Relaxed surfaces of HfAl3 (Pm-3m)

Miller indices refer to the conventional cell with roughly a = 4.1 Å. A slab's termination, or an adsorbate's site, needn't be the most stable one. Unless it was free, the lattice is the bulk crystal's, which may come from another functional.

A (111) slab (21 Al and 7 Hf atoms), relaxed in r2SCAN:
28
Lattice="5.7441 0 0 2.872 4.9745 0 0 0 29.07" pbc="T T F"
Al 1.433 0.827 7.305
Al 4.311 0.827 7.305
Al 2.872 3.32 7.305
Hf 5.744 3.316 7.61
Al 5.744 1.632 9.802
Al 4.285 4.159 9.802
Al 7.203 4.159 9.802
Hf 2.872 1.658 9.874
Hf 0 0 12.184
Al 2.872 0.011 12.185
Al 1.445 2.482 12.185
Al 4.299 2.482 12.185
Al 1.436 0.829 14.535
Al 4.308 0.829 14.535
Al 2.872 3.316 14.535
Hf 5.744 3.316 14.535
Al 5.744 1.647 16.885
Hf 2.872 1.658 16.886
Al 4.299 4.151 16.885
Al 7.189 4.151 16.885
Hf 0 0 19.196
Al 2.872 0.026 19.268
Al 1.459 2.474 19.268
Al 4.285 2.474 19.268
Hf 5.744 3.316 21.46
Al 1.439 0.831 21.765
Al 4.305 0.831 21.765
Al 2.872 3.313 21.765

A (221) slab (48 Al and 16 Hf atoms), relaxed in r2SCAN:
64
Lattice="5.7441 0 0 0 17.2322 0 0 0 25.8311" pbc="T T F"
Al 1.392 1.32 7.557
Al 4.352 1.32 7.557
Al 2.872 7.549 8.038
Al 0 16.202 8.022
Hf 0 7.581 8.277
Hf 2.872 16.254 8.359
Al 1.432 5.222 8.718
Al 4.312 5.222 8.718
Al 1.431 13.841 8.697
Al 4.313 13.841 8.697
Al 0 2.892 9.34
Al 2.872 11.529 9.332
Hf 2.872 2.869 9.581
Hf 0 11.56 9.623
Al 1.465 9.135 10.054
Al 4.279 9.135 10.054
Al 1.4 0.482 10.227
Al 4.344 0.482 10.227
Al 0 6.679 10.874
Hf 2.872 6.718 10.901
Al 2.872 15.283 10.92
Hf 0 15.326 10.956
Al 1.434 4.308 11.522
Al 4.31 4.308 11.522
Al 1.451 12.939 11.551
Al 4.293 12.939 11.551
Al 0 10.53 12.205
Hf 2.872 10.525 12.205
Hf 0 1.933 12.259
Al 2.872 1.923 12.256
Al 1.428 8.14 12.873
Al 4.317 8.14 12.873
Al 1.428 16.751 12.958
Al 4.317 16.751 12.958
Hf 0 5.726 13.572
Al 2.872 5.736 13.575
Al 0 14.361 13.626
Hf 2.872 14.366 13.626
Al 1.434 3.351 14.309
Al 4.31 3.351 14.309
Al 1.451 11.952 14.28
Al 4.293 11.952 14.28
Hf 2.872 0.941 14.931
Hf 0 9.565 14.875
Al 2.872 9.608 14.911
Al 0 0.979 14.958
Al 1.4 7.177 15.604
Al 4.344 7.177 15.604
Al 1.465 15.756 15.778
Al 4.279 15.756 15.778
Hf 0 13.331 16.209
Hf 2.872 4.79 16.25
Al 0 4.767 16.491
Al 2.872 13.362 16.499
Al 1.432 2.436 17.113
Al 4.312 2.436 17.113
Al 1.431 11.05 17.134
Al 4.313 11.05 17.134
Hf 2.872 8.637 17.472
Hf 0 0.077 17.554
Al 2.872 0.11 17.794
Al 0 8.688 17.809
Al 1.392 6.339 18.274
Al 4.352 6.339 18.274
